Relaxed point defects in Li6CdGe3Te2S4Se4 (C2)

Each is one defect in a periodic cell, named by the atoms that it adds and removes. Nearby atoms may have rearranged, and its site needn't be the most stable one. Unless it was free, the lattice is the bulk crystal's, which may come from another functional.

Li in place of one S atom (Cd3Ge9Li19S11Se12Te6, charge -1), loosely relaxed in r2SCAN:
60
Lattice="6.3292 -8.8372 0.0186 6.3292 8.8372 0.0186 -0.007 0 12.7928" pbc="T T T"
Ge 6.425 2.749 0.044
S 10.937 -1.321 0.615
S 4.661 1.646 0.691
Li 2.775 3.306 0.962
Te 6.364 -6.555 1.062
Li 8.936 -0.129 1.217
Li 9.902 2.622 1.173
Li 2.434 -2.117 1.404
Te 6.802 -1.637 1.939
Te 7.189 4.39 1.959
Li 4.932 6.196 2.627
Li 4.983 0.355 2.699
Se 9.484 -4.388 3.249
Se 9.473 1.381 3.285
Se 3.09 -1.053 3.439
Li 5.589 -6.617 3.589
Ge 7.596 -3.169 3.874
Ge 1.039 0.174 3.924
Ge 7.711 2.751 4.005
S 5.803 -4.384 4.466
S 5.879 1.632 4.527
S 5.842 7.292 4.511
Li 3.932 -2.896 4.937
Li 10.231 -0.326 5.065
Li 3.818 2.875 5.112
Se 8.281 -1.763 5.671
Se 8.465 4.231 5.657
Se 2.005 1.357 5.915
Cd 6.388 -0.059 6.437
Cd 6.382 5.767 6.384
Cd 6.431 -5.838 6.547
Se 10.649 1.322 6.938
Se 4.348 -1.594 7.119
Se 4.399 4.209 7.217
Li 8.809 2.898 7.742
Li 8.759 -3.076 7.782
Li 2.441 -0.064 7.856
S 6.822 7.396 8.323
S 6.907 1.555 8.416
S 6.791 -4.262 8.49
Ge 11.355 -0.153 8.662
Ge 5.036 -2.955 8.928
Ge 5.093 2.757 8.933
Se 9.481 -1.325 9.401
Se 3.077 -4.137 9.453
Se 3.227 1.585 9.635
Li 7.891 -5.465 10.292
Li 7.705 0.224 10.275
Li 7.757 6.4 10.28
Te 5.696 -7.39 10.548
Li 9.689 2.774 10.891
Te 5.839 4.389 10.892
Te 5.654 -1.467 10.955
Li 10.067 -2.492 11.526
Li 3.646 0.313 11.735
S 8.414 -4.025 12.06
S 1.75 -1.119 12.219
S 8.253 1.567 12.319
Ge 6.305 -3.562 12.73
Ge 12.549 0.001 12.711

Li in place of one S atom (Cd3Ge9Li19S11Se12Te6, charge -3), loosely relaxed in r2SCAN:
60
Lattice="6.3292 -8.8372 0.0186 6.3292 8.8372 0.0186 -0.007 0 12.7928" pbc="T T T"
Ge 6.427 2.804 0.048
Ge 6.426 8.691 0.093
S 4.763 -4.056 0.639
S 10.97 -1.296 0.701
S 4.662 1.651 0.652
Li 9.304 0.447 1.042
Li 2.917 3.359 1.001
Li 2.836 -2.594 1.31
Te 7.164 -7.114 1.665
Te 7.401 -1.318 1.716
Te 6.891 4.49 2.026
Li 5.047 -5.652 2.404
Li 5.193 0.216 2.536
Li 5.441 -2.795 2.584
Li 10.554 -2.656 2.848
Se 9.573 1.658 3.333
Se 9.102 -4.691 3.412
Se 3.621 -1.539 3.443
Ge 1.223 -0.437 3.778
Ge 7.643 2.829 3.958
Ge 6.957 -3.937 4.319
S 5.907 1.533 4.448
S 5.484 7.167 4.583
Li 3.77 2.596 5.062
Li 4.013 -3.229 5.165
Li 10.006 -0.261 5.153
Se 8.039 -1.995 5.583
Se 1.979 0.969 5.712
Se 8.267 4.242 5.757
Cd 6.546 -5.865 6.12
Cd 6.303 -0.229 6.345
Cd 6.129 5.776 6.48
Se 10.735 1.327 7.083
Se 4.255 -1.744 7.188
Se 4.202 4.086 7.193
Li 8.619 -3.045 7.78
Li 2.339 -0.163 7.836
Li 8.78 2.814 7.812
S 6.766 1.493 8.332
S 6.724 7.366 8.447
S 6.729 -4.387 8.483
Ge 5 -3.118 8.95
Ge 11.312 -0.111 8.856
Ge 4.976 2.694 8.921
Se 9.421 -1.323 9.501
Se 3.104 -4.309 9.61
Se 3.138 1.471 9.653
Li 7.747 0.401 10.24
Li 7.74 -5.604 10.251
Li 7.719 6.238 10.302
Te 5.671 -1.404 10.841
Te 5.692 -7.417 10.876
Te 5.674 4.383 10.866
Li 9.979 -2.485 11.656
Li 10.053 3.37 11.744
Li 3.573 0.249 11.814
S 8.294 -4.145 12.027
S 8.254 1.803 12.145
S 1.837 -1.376 12.265
Ge 6.604 -2.934 12.729

Li in place of one S atom (Cd3Ge9Li19S11Se12Te6, charge +2, atomic moments summing to 0.6 μB), loosely relaxed in r2SCAN:
60
Lattice="6.3292 -8.8372 0.0186 6.3292 8.8372 0.0186 -0.007 0 12.7928" pbc="T T T"
Ge 6.28 8.693 0.074
S 4.636 1.595 0.626
S 10.849 -1.312 0.658
Li 9.003 0.197 1.237
Li 2.559 -2.327 1.302
Li 3.007 3.273 1.27
Te 7.089 -7.31 1.949
Te 7.097 4.373 1.895
Te 6.848 -1.592 2.132
Li 5.014 6.268 2.603
Li 4.972 0.526 2.699
Li 5.104 -5.749 3.006
Se 9.536 1.569 3.289
Se 3.293 -1.23 3.369
Se 3.332 4.562 3.389
Ge 1.37 -0.061 3.986
Ge 7.692 2.811 3.951
Ge 7.775 -3.115 4.071
S 5.897 7.548 4.442
S 5.946 -4.286 4.619
S 5.928 1.611 4.575
Li 4.021 -2.926 5.101
Li 10.263 -0.02 5.118
Li 3.96 2.894 5.157
Se 8.358 4.392 5.574
Se 8.424 -1.643 5.803
Se 2.033 1.337 5.765
Cd 6.288 5.898 6.371
Cd 6.357 -0.14 6.471
Cd 6.373 -5.933 6.554
Se 4.355 4.284 7.227
Se 4.317 -1.689 7.299
Se 10.603 1.37 7.269
Li 8.517 2.984 7.544
Li 2.396 -0.08 7.835
Li 8.777 -2.96 7.944
S 6.725 7.474 8.422
S 6.835 -4.314 8.498
S 6.815 1.485 8.473
Ge 5.036 2.801 8.931
Ge 4.967 -3.233 8.97
Ge 11.327 -0.1 8.978
Se 9.353 4.375 9.541
Se 3.167 1.594 9.562
Se 9.377 -1.187 9.708
Li 9.028 1.586 9.755
Li 7.793 6.278 10.212
Li 7.836 -5.51 10.285
Li 6.982 0.021 10.465
Te 5.696 -7.272 10.946
Te 5.834 4.385 10.855
Te 5.201 -2.027 11.317
Li 10.205 -2.722 11.606
Li 3.479 0.377 11.72
Li 9.76 3.252 11.808
S 8.102 1.481 12.134
S 8.435 -4.335 12.246
S 1.72 -1.269 12.186
Ge 7.528 -2.39 12.519
Ge 6.381 2.724 12.779

Li in place of one Se atom (Cd3Ge9Li19S12Se11Te6, charge +1), loosely relaxed in r2SCAN:
60
Lattice="6.3292 -8.8372 0.0186 6.3292 8.8372 0.0186 -0.007 0 12.7928" pbc="T T T"
Ge 6.257 2.773 0.098
Ge 6.315 8.653 0.051
S 4.528 -4.293 0.585
S 10.845 -1.292 0.658
S 4.493 1.593 0.782
Li 9.04 0.301 1.118
Li 2.742 -2.72 1.181
Te 7.163 -1.664 1.946
Te 6.979 -7.333 1.963
Te 6.778 4.462 2.053
Li 5.167 0.031 2.521
Li 4.903 -5.476 2.624
Li 4.833 6.496 2.713
Li 3.899 2.575 3.104
Se 3.237 -1.382 3.284
Se 9.492 1.639 3.25
Ge 7.969 -3.531 3.845
Ge 1.403 -0.118 3.914
Ge 7.635 2.815 3.944
S 5.867 -4.276 4.421
S 5.838 1.506 4.364
S 5.917 7.566 4.547
Li 3.91 -3.033 5.082
Li 10.255 0.051 5.095
Se 8.491 -1.738 5.513
Se 2.126 1.516 5.508
Se 8.251 4.254 5.71
Cd 6.402 -0.384 6.21
Cd 6.279 -5.873 6.322
Li 4.645 2.096 6.297
Cd 6.274 5.871 6.51
Se 4.219 -1.55 7.147
Se 10.647 1.399 7.2
Se 4.201 4.327 7.285
Li 8.652 -2.826 7.778
Li 2.32 0.141 7.79
Li 8.622 2.87 7.802
S 6.547 1.601 8.231
S 6.722 -4.204 8.269
S 6.773 7.551 8.399
Ge 4.93 -3.038 8.871
Ge 11.306 -0.066 8.935
Ge 4.918 2.899 9.06
Se 3.055 -4.252 9.507
Se 9.412 -1.233 9.578
Se 3.055 1.67 9.78
Li 7.594 -5.391 10.097
Li 7.628 0.48 10.116
Li 7.72 6.319 10.236
Te 5.639 -7.329 10.938
Te 5.71 -1.488 10.861
Te 5.628 4.492 10.998
Li 9.778 -2.563 11.696
Li 3.665 0.066 11.729
Li 9.791 3.267 11.662
S 8.101 -4.24 12.104
S 1.757 -1.332 12.246
S 7.998 1.663 12.202
Li 2.472 2.457 12.614
Ge 6.317 -3.164 12.808

Li in place of one Se atom (Cd3Ge9Li19S12Se11Te6, charge +3), loosely relaxed in r2SCAN:
60
Lattice="6.3292 -8.8372 0.0186 6.3292 8.8372 0.0186 -0.007 0 12.7928" pbc="T T T"
Ge 6.331 -3.307 0.039
Ge 6.29 2.701 0.049
Ge 6.327 8.668 0.064
S 4.504 -4.304 0.641
S 4.445 1.577 0.589
S 10.897 -1.345 0.663
Li 2.728 -2.669 1.188
Li 9.319 0.424 1.206
Li 3.201 3.476 1.34
Te 7.131 -1.529 1.89
Te 6.994 -7.355 2.041
Te 6.857 4.332 2.046
Li 4.891 -5.535 2.593
Li 4.911 0.311 2.569
Li 5.321 6.531 2.612
Se 3.23 -1.387 3.329
Se 9.568 1.622 3.369
Ge 1.392 -0.142 3.991
Ge 7.656 2.754 4.021
Ge 7.074 -2.652 4.138
S 5.895 1.448 4.448
S 5.853 -4.36 4.475
S 5.93 7.512 4.615
Li 3.784 -3.054 5.125
Li 10.305 0 5.108
Li 4.165 2.695 5.395
Se 8.296 -1.595 5.73
Se 2.043 1.417 5.654
Se 8.282 4.194 5.772
Cd 6.302 -6.044 6.555
Cd 6.202 0.035 6.581
Cd 6.379 5.849 6.584
Se 4.266 -1.641 7.196
Se 10.605 1.282 7.252
Se 4.293 4.304 7.262
Li 2.404 0.028 7.808
Li 8.697 -2.976 7.87
Li 8.715 2.872 7.879
S 6.761 -4.302 8.322
S 6.738 1.605 8.496
S 6.846 7.514 8.467
Ge 4.959 -3.128 8.905
Ge 11.362 -0.15 8.979
Ge 4.977 2.861 9.024
Se 3.082 -4.279 9.593
Se 9.479 -1.34 9.61
Se 3.103 1.616 9.683
Li 7.7 -5.413 10.149
Li 7.83 0.412 10.245
Li 7.776 6.324 10.318
Te 5.894 -1.626 10.873
Te 5.642 -7.331 10.955
Te 5.704 4.447 10.982
Li 3.875 -0.003 11.554
Li 9.855 -2.686 11.697
Li 9.774 3.201 11.711
Li 2.193 1.85 12.198
S 8.184 -4.439 12.35
S 1.842 -1.2 12.258
S 8.052 1.54 12.305

Li in place of one Se atom (Cd3Ge9Li19S12Se11Te6, charge -1), relaxed in r2SCAN:
60
Lattice="6.3292 -8.8372 0.0186 6.3292 8.8372 0.0186 -0.007 0 12.7928" pbc="T T T"
Ge 6.238 -3.216 0.018
Ge 6.255 2.667 0.042
Ge 6.242 8.573 0.025
S 10.754 -1.431 0.52
S 4.434 -4.305 0.627
S 4.478 1.553 0.684
Li 9.071 0.201 1.143
Li 2.565 3.041 1.145
Li 2.793 -2.6 1.286
Te 6.807 -7.555 1.998
Te 6.965 -1.597 1.974
Te 6.947 4.343 1.956
Li 4.684 6.158 2.478
Li 4.899 -5.591 2.594
Li 4.869 0.242 2.663
Se 9.493 1.479 3.301
Se 9.395 -4.539 3.353
Se 3.143 -1.374 3.439
Ge 7.64 2.697 3.937
Ge 7.512 -3.243 3.979
Ge 1.153 -0.223 4.257
S 5.839 -4.525 4.531
S 5.731 1.615 4.488
S 5.679 6.99 4.473
Li 5.323 4.412 4.556
Li 3.937 -3.115 5.054
Li 10.251 -0.286 5.08
Li 3.362 2.569 5.26
Se 8.22 -1.711 5.654
Se 8.269 4.165 5.687
Cd 7.114 -6.492 6.439
Cd 6.216 -0.115 6.401
Cd 6.381 5.875 6.67
Se 4.185 -1.639 7.142
Se 10.776 1.233 7.058
Se 4.342 4.186 7.154
Li 8.619 -3.122 7.736
Li 2.347 0.121 7.704
Li 8.837 2.751 7.738
S 6.657 -4.38 8.291
S 6.795 1.498 8.366
S 6.845 7.528 8.466
Ge 4.944 -3.128 8.88
Ge 11.273 -0.15 8.868
Ge 5.013 2.722 8.918
Se 9.424 -1.435 9.47
Se 9.367 4.496 9.511
Se 3.144 1.544 9.618
Li 7.639 -5.554 10.129
Li 7.68 0.239 10.233
Li 7.714 6.196 10.281
Te 5.606 -7.427 10.868
Te 5.582 -1.503 10.926
Te 5.626 4.352 10.9
Li 9.742 -2.768 11.598
Li 9.795 3.19 11.658
Li 3.459 0.197 11.755
S 8.001 -4.371 12.197
S 8.036 1.553 12.215
S 1.706 -1.415 12.254

Li in place of one Se atom (Cd3Ge9Li19S12Se11Te6, charge -3), loosely relaxed in r2SCAN:
60
Lattice="6.3292 -8.8372 0.0186 6.3292 8.8372 0.0186 -0.007 0 12.7928" pbc="T T T"
Ge 6.324 2.691 0.107
S 4.638 -4.314 0.599
S 10.893 -1.399 0.575
S 4.523 1.594 0.772
Li 2.855 -2.681 0.867
Li 9.197 0.226 1.192
Li 2.732 3.209 1.175
Te 7.156 4.458 1.777
Te 7.062 -7.488 1.91
Te 6.961 -1.455 1.971
Li 4.985 6.084 2.522
Li 5.115 -5.564 2.581
Li 4.572 0.174 2.92
Se 2.945 -1.783 3.164
Se 9.695 1.63 3.189
Se 9.447 -4.348 3.372
Ge 7.518 2.49 3.705
Ge 7.541 -3.116 3.938
Ge 1.337 -0.225 4.144
S 5.657 7.372 4.362
S 5.854 -4.371 4.5
Li 10.184 -0.045 4.984
Li 3.794 -3.207 5.053
S 4.469 1.067 5.154
Li 3.103 2.917 5.336
Se 8.126 4.087 5.639
Se 8.195 -1.582 5.661
Li 5.98 2.668 6.09
Cd 6.328 5.932 6.286
Cd 6.932 -6.427 6.457
Cd 6.003 -0.366 6.47
Li 2.728 0.479 6.997
Se 10.62 1.334 7.09
Se 4.317 4.32 7.229
Se 4.045 -1.893 7.296
Li 8.517 -3.053 7.754
Li 8.754 2.902 7.785
S 6.808 7.597 8.214
S 6.704 1.564 8.271
S 6.62 -4.412 8.412
Ge 11.275 -0.139 8.775
Ge 4.868 -3.243 9.042
Ge 4.937 2.8 8.957
Se 9.427 -1.399 9.49
Se 3.116 1.487 9.469
Se 9.314 4.398 9.762
Li 7.661 6.284 10.04
Li 7.674 0.313 10.132
Li 7.676 -5.6 10.199
Te 5.591 -7.419 10.832
Te 5.587 -1.468 10.925
Te 5.639 4.347 10.925
Li 9.884 -2.658 11.613
Li 3.495 0.345 11.752
Li 9.809 3.069 11.83
S 1.756 -1.313 12.009
S 8.154 -4.247 12.176
S 8.015 1.449 12.206
Ge 6.364 -3.122 12.803
Ge 6.328 8.626 12.78

Li in place of one Se atom (Cd3Ge9Li19S12Se11Te6, charge +2, atomic moments summing to 0.6 μB), loosely relaxed in r2SCAN:
60
Lattice="6.3292 -8.8372 0.0186 6.3292 8.8372 0.0186 -0.007 0 12.7928" pbc="T T T"
Ge 6.37 -3.292 0.06
Ge 6.268 2.774 0.067
Ge 6.354 8.688 0.067
S 4.517 -4.289 0.618
S 4.439 1.629 0.628
S 10.911 -1.303 0.658
Li 2.757 -2.662 1.206
Li 9.222 0.414 1.155
Li 2.884 3.309 1.477
Te 7.245 -1.614 1.852
Te 6.974 -7.348 2.064
Te 6.848 4.386 2.064
Li 5.055 0.215 2.499
Li 4.819 -5.513 2.598
Li 5.176 6.516 2.645
Se 9.523 1.6 3.334
Se 3.259 -1.397 3.365
Ge 1.401 -0.16 4.004
Ge 7.626 2.744 4.002
Ge 6.585 -2.366 4.3
S 5.897 -4.464 4.419
S 5.895 1.417 4.445
S 5.913 7.518 4.609
Li 3.83 -3.2 5.109
Li 10.244 0.002 5.115
Li 4.165 2.626 5.436
Se 8.368 -1.661 5.701
Se 2.03 1.383 5.682
Se 8.241 4.182 5.769
Cd 6.276 -5.981 6.473
Cd 6.434 -0.008 6.581
Cd 6.333 5.851 6.566
Se 4.359 -1.643 7.138
Se 10.626 1.298 7.254
Se 4.273 4.289 7.273
Li 2.451 -0.028 7.787
Li 8.677 -2.924 7.858
Li 8.743 2.89 7.882
S 6.778 -4.316 8.322
S 6.779 1.625 8.499
S 6.85 7.502 8.46
Ge 5 -3.097 8.888
Ge 11.374 -0.14 8.977
Ge 5.003 2.86 9.023
Se 3.102 -4.236 9.562
Se 9.501 -1.325 9.649
Se 3.157 1.57 9.677
Li 7.754 -5.428 10.115
Li 7.83 0.428 10.275
Li 7.785 6.336 10.328
Te 5.676 -7.309 10.944
Te 5.93 -1.624 10.87
Te 5.682 4.486 10.97
Li 3.95 0.006 11.61
Li 9.843 -2.697 11.744
Li 9.795 3.257 11.682
Li 2.231 1.848 12.126
S 8.189 -4.487 12.335
S 1.876 -1.176 12.263
S 8.044 1.65 12.281

Li in place of one Se atom (Cd3Ge9Li19S12Se11Te6, charge -2, atomic moments summing to 0.5 μB), loosely relaxed in r2SCAN:
60
Lattice="6.3292 -8.8372 0.0186 6.3292 8.8372 0.0186 -0.007 0 12.7928" pbc="T T T"
Ge 6.365 -3.134 0.018
Ge 6.321 2.664 0.09
S 4.598 -4.28 0.603
S 10.907 -1.414 0.575
S 4.523 1.554 0.731
Li 2.813 -2.656 0.985
Li 9.199 0.205 1.201
Li 2.753 3.182 1.176
Te 7.118 4.398 1.809
Te 7.055 -7.489 1.905
Te 6.919 -1.449 1.978
Li 5.092 -5.606 2.515
Li 4.992 6.083 2.52
Li 4.519 0.253 2.971
Se 9.685 1.617 3.201
Se 2.893 -1.678 3.264
Se 9.445 -4.345 3.374
Ge 7.496 2.433 3.724
Ge 7.551 -3.103 3.92
Ge 1.242 -0.148 4.196
S 5.633 7.379 4.378
S 5.831 -4.392 4.454
Li 3.74 -3.232 5.03
Li 10.148 -0.069 4.975
S 4.376 1.088 5.233
Li 3.141 2.993 5.365
Se 8.118 4.065 5.629
Se 8.163 -1.585 5.664
Li 5.957 2.676 6.078
Cd 6.599 -6.134 6.349
Cd 6.37 5.946 6.286
Cd 5.979 -0.342 6.468
Li 2.695 0.348 7.044
Se 10.674 1.337 7.063
Se 4.331 4.358 7.237
Se 4.082 -1.968 7.26
Li 8.585 -2.995 7.771
Li 8.745 2.883 7.762
S 6.904 7.637 8.192
S 6.704 1.555 8.264
S 6.723 -4.417 8.423
Ge 11.375 -0.106 8.794
Ge 4.941 2.8 8.942
Ge 4.904 -3.287 9.007
Se 3.1 1.489 9.415
Se 9.505 -1.346 9.47
Se 9.375 4.341 9.739
Li 7.723 6.259 10.027
Li 7.716 0.33 10.118
Li 7.721 -5.615 10.249
Te 5.639 -7.404 10.862
Te 5.641 -1.532 10.863
Te 5.656 4.326 10.914
Li 9.891 -2.656 11.602
Li 3.516 0.296 11.68
Li 9.808 3.055 11.854
S 1.78 -1.362 12.029
S 8.159 -4.249 12.207
S 8.021 1.428 12.21
Ge 6.353 8.59 12.779

Li in place of one Te atom (Cd3Ge9Li19S12Se12Te5, charge +1), relaxed in r2SCAN:
60
Lattice="6.3292 -8.8372 0.0186 6.3292 8.8372 0.0186 -0.007 0 12.7928" pbc="T T T"
Ge 6.414 -3.258 0.03
Ge 6.461 8.532 0.449
S 4.595 1.497 0.589
S 4.726 -4.54 0.728
S 10.916 -1.437 0.772
Li 2.983 -2.76 0.867
Li 3.085 3.331 0.975
Li 9.21 0.211 1.218
Te 7.028 -1.554 1.935
Te 7.028 4.312 1.91
Li 5.654 -5.97 2.481
Li 4.933 0.242 2.586
Li 4.829 6.004 2.631
Li 3.615 -4.346 3.006
Se 3.189 -1.544 3.103
Se 9.409 -4.513 3.275
Se 9.684 1.649 3.293
Ge 1.163 -0.356 3.473
Ge 7.631 -3.167 3.911
Ge 7.688 2.733 3.922
S 5.803 7.294 4.349
S 5.786 -4.386 4.379
S 5.958 1.448 4.437
Li 3.93 2.725 5.03
Li 10.292 -0.123 5.084
Li 4.006 -2.88 5.211
Se 1.855 1.166 5.234
Se 8.39 4.24 5.624
Se 8.366 -1.756 5.661
Cd 6.289 -6.082 6.341
Cd 6.352 5.834 6.426
Cd 6.433 -0.119 6.48
Se 4.376 4.168 7.095
Se 4.362 -1.613 7.254
Se 10.668 1.218 7.274
Li 2.335 -0.028 7.56
Li 8.782 -3.113 7.798
Li 8.781 2.864 7.794
S 6.783 -4.423 8.303
S 6.853 1.531 8.398
S 6.846 7.435 8.386
Ge 5.023 -3.195 8.908
Ge 5.031 2.736 8.866
Ge 11.389 -0.211 9.05
Se 3.131 1.529 9.433
Se 3.131 -4.354 9.582
Se 9.507 -1.463 9.594
Li 7.693 -5.654 10.179
Li 7.765 0.241 10.232
Li 7.752 6.243 10.256
Te 5.675 -1.605 10.921
Te 5.711 4.318 10.884
Te 5.759 -7.497 11.109
Li 3.519 0.247 11.594
Li 9.933 -2.701 11.732
Li 9.933 3.073 11.685
S 8.166 -4.366 12.148
S 8.167 1.479 12.231
S 1.815 -1.352 12.253
Ge 6.383 2.615 12.772

Li in place of one Te atom (Cd3Ge9Li19S12Se12Te5, charge +3), loosely relaxed in r2SCAN:
60
Lattice="6.3292 -8.8372 0.0186 6.3292 8.8372 0.0186 -0.007 0 12.7928" pbc="T T T"
Ge 6.232 -3.141 0.075
S 10.839 -1.455 0.617
S 4.524 1.546 0.598
S 4.492 -4.34 0.66
Li 3.674 3.796 0.813
Li 2.659 -2.814 1.132
Li 9.089 0.241 1.128
Te 6.984 4.25 1.935
Te 6.938 -1.448 1.963
Li 7.364 -5.268 2.077
Li 4.901 0.395 2.63
Li 5.084 6.146 2.617
Li 4.244 -5.128 2.845
Se 9.526 -4.312 3.247
Se 3.217 -1.421 3.25
Se 9.574 1.482 3.263
Ge 7.689 -3.017 3.94
Ge 7.673 2.644 3.942
S 6.026 -4.503 4.312
Ge 1.498 -0.53 4.404
S 5.884 1.469 4.499
S 5.901 7.359 4.536
Li 10.231 -0.141 5.046
Li 4.02 2.87 5.005
Li 4.117 -3.107 5.09
Se 8.415 4.177 5.601
Se 8.34 -1.693 5.74
Se 2.034 1.287 5.666
Cd 6.248 -6.013 6.462
Cd 6.316 -0.105 6.505
Cd 6.37 5.611 6.525
Se 10.58 1.221 7.096
Se 4.28 4.167 7.145
Se 4.318 -1.741 7.173
Li 8.678 -3.157 7.773
Li 2.438 -0.14 7.825
Li 8.701 2.839 7.761
S 6.789 7.391 8.344
S 6.75 -4.45 8.426
S 6.763 1.551 8.405
Ge 11.268 -0.278 8.773
Ge 4.971 -3.201 8.927
Ge 4.951 2.734 8.903
Se 9.412 -1.465 9.483
Se 3.06 1.554 9.529
Se 9.431 4.425 9.575
Li 7.742 0.281 10.162
Li 7.709 6.123 10.186
Li 7.72 -5.598 10.322
Te 5.581 -7.466 10.775
Te 5.677 -1.555 10.874
Te 5.607 4.332 10.928
Li 9.62 -2.787 11.627
Li 3.553 0.278 11.601
Li 9.803 3.173 11.724
S 1.753 -1.34 12.206
S 8.127 1.494 12.15
Ge 6.101 8.254 12.286
S 7.94 -4.496 12.466
Ge 6.35 2.585 12.763

Li in place of one Te atom (Cd3Ge9Li19S12Se12Te5, charge -1), loosely relaxed in r2SCAN:
60
Lattice="6.3292 -8.8372 0.0186 6.3292 8.8372 0.0186 -0.007 0 12.7928" pbc="T T T"
Ge 6.414 2.648 0.027
Ge 6.35 -8.708 0.38
S 4.686 -4.523 0.669
S 10.959 -1.38 0.655
S 4.642 1.502 0.661
Li 2.945 -2.53 0.981
Li 3.066 3.299 0.997
Li 9.215 0.145 1.135
Te 7.048 -1.604 1.918
Te 7.051 4.36 1.937
Li 5.677 -6.259 2.236
Li 4.93 0.131 2.637
Li 4.876 6.186 2.6
Li 3.719 -4.317 2.947
Se 9.647 1.586 3.217
Se 3.276 -1.627 3.314
Se 3.194 4.356 3.255
Ge 1.246 -0.162 3.578
Ge 7.653 -3.246 3.877
Ge 7.714 2.723 3.915
S 5.874 -4.562 4.289
S 5.954 1.464 4.427
S 5.885 7.278 4.43
Li 10.304 -0.233 4.96
Li 3.913 2.723 5.089
Li 4.108 -3.01 5.238
Se 8.316 -1.782 5.621
Se 2.072 1.116 5.63
Se 8.413 4.168 5.654
Cd 6.418 -6.184 6.358
Cd 6.397 -0.108 6.448
Cd 6.37 5.816 6.392
Se 10.617 1.183 7.044
Se 4.399 4.152 7.147
Se 4.353 -1.623 7.249
Li 8.769 -3.131 7.748
Li 2.347 -0.076 7.791
Li 8.813 2.816 7.802
S 6.762 -4.403 8.272
S 6.85 1.508 8.406
S 6.781 7.383 8.397
Ge 5.007 -3.182 8.907
Ge 11.318 -0.182 8.874
Ge 5.047 2.736 8.922
Se 3.06 -4.277 9.546
Se 9.442 -1.45 9.483
Se 3.177 1.534 9.587
Li 7.648 -5.663 10.137
Li 7.75 0.23 10.239
Li 7.734 6.396 10.382
Te 5.634 -7.44 10.773
Te 5.672 -1.613 10.935
Te 5.731 4.344 10.92
Li 9.93 3.101 11.586
Li 9.926 -2.622 11.692
Li 3.531 0.24 11.712
S 8.172 -4.385 12.126
S 8.174 1.51 12.211
S 1.741 -1.171 12.331
Ge 6.404 -3.287 12.808

Li in place of one Te atom (Cd3Ge9Li19S12Se12Te5, charge +2, atomic moments summing to 0.6 μB), relaxed in r2SCAN:
60
Lattice="6.3292 -8.8372 0.0186 6.3292 8.8372 0.0186 -0.007 0 12.7928" pbc="T T T"
Ge 6.349 -3.242 0.041
S 10.885 -1.4 0.618
S 4.6 1.512 0.619
S 4.602 -4.457 0.707
Li 2.775 -2.764 0.89
Li 3.102 3.356 0.998
Li 9.157 0.198 1.158
Te 7.002 -1.567 1.946
Te 7.017 4.312 1.926
Li 5.623 -5.959 2.323
Li 4.95 6.118 2.526
Li 5.006 0.31 2.612
Li 3.63 -4.402 3.036
Se 9.705 1.644 3.215
Se 3.291 -1.521 3.265
Se 3.217 4.41 3.258
Ge 7.687 -3.184 3.892
Ge 7.729 2.711 3.91
S 5.884 -4.501 4.318
Ge 1.515 -0.592 4.343
S 6.02 1.43 4.465
S 5.912 7.308 4.458
Li 10.254 -0.129 4.968
Li 4.094 2.783 4.998
Li 4.201 -3.012 5.282
Se 8.379 -1.757 5.639
Se 1.993 1.274 5.551
Se 8.441 4.223 5.608
Cd 6.165 -6.026 6.431
Cd 6.466 -0.129 6.526
Cd 6.345 5.643 6.528
Se 10.564 1.173 7.091
Se 4.32 4.105 7.128
Se 4.36 -1.601 7.249
Li 8.75 -3.133 7.739
Li 2.401 -0.058 7.807
Li 8.771 2.854 7.788
S 6.755 -4.385 8.309
S 6.799 7.415 8.31
S 6.849 1.538 8.423
Ge 4.996 -3.156 8.933
Ge 11.293 -0.25 8.857
Ge 5.025 2.719 8.923
Se 9.443 -1.49 9.496
Se 3.102 -4.333 9.55
Se 3.129 1.551 9.554
Li 7.689 -5.61 10.163
Li 7.771 0.241 10.229
Li 7.709 6.24 10.204
Te 5.635 -7.449 10.77
Te 5.675 -1.582 10.931
Te 5.686 4.343 10.903
Li 3.553 0.237 11.643
Li 9.819 -2.743 11.662
Li 9.883 3.116 11.656
S 8.072 -4.416 12.197
S 1.772 -1.3 12.164
S 8.156 1.504 12.205
Ge 6.376 2.625 12.769
Ge 6.287 8.642 12.769

Li in place of one Ge atom (Cd3Ge8Li19S12Se12Te6, charge -3), loosely relaxed in r2SCAN:
60
Lattice="6.3292 -8.8372 0.0186 6.3292 8.8372 0.0186 -0.007 0 12.7928" pbc="T T T"
Ge 6.38 -3.147 0.096
Ge 6.364 8.625 0.091
S 4.565 -4.33 0.563
S 4.589 1.589 0.55
S 10.906 -1.332 0.704
Li 2.89 -2.695 1.149
Li 8.98 0.174 1.111
Li 2.947 3.302 1.235
Te 7.017 -1.555 1.934
Te 7.07 4.377 1.895
Te 7.045 -7.334 1.955
Li 5.038 0.267 2.509
Li 4.83 -5.588 2.627
Li 4.904 6.112 2.636
Se 3.211 -1.358 3.287
Se 9.457 1.49 3.251
Se 3.377 4.411 3.308
Ge 1.342 -0.129 3.928
Ge 7.609 2.726 3.905
Li 7.668 -3.325 4.059
S 5.662 -4.471 4.432
S 5.857 1.483 4.448
S 5.841 7.513 4.408
Li 3.921 2.81 4.962
Li 3.919 -3.114 5.051
Li 10.179 -0.056 5.152
Se 8.46 -1.653 5.739
Se 1.984 1.27 5.717
Se 8.213 4.227 5.655
Cd 6.243 -5.892 6.281
Cd 6.152 5.812 6.301
Cd 6.541 -0.17 6.378
Se 4.331 -1.623 7.115
Se 4.218 4.2 7.147
Se 10.657 1.299 7.271
Li 8.673 -2.919 7.784
Li 2.381 -0.121 7.777
Li 8.694 2.87 7.759
S 6.763 -4.339 8.369
S 6.747 1.569 8.372
S 6.735 7.386 8.354
Ge 4.999 -3.076 8.851
Ge 4.96 2.79 8.883
Ge 11.309 -0.195 8.966
Se 3.104 -4.291 9.491
Se 3.086 1.573 9.551
Se 9.47 -1.415 9.694
Li 7.703 -5.524 10.213
Li 7.674 0.297 10.192
Li 7.698 6.217 10.225
Te 5.706 -7.417 10.908
Te 5.664 -1.539 10.871
Te 5.644 4.405 10.884
Li 3.567 0.227 11.641
Li 9.896 3.233 11.624
Li 9.85 -2.721 11.833
S 8.153 1.62 12.116
S 8.107 -4.35 12.214
S 1.792 -1.369 12.206
Ge 6.367 2.717 12.774
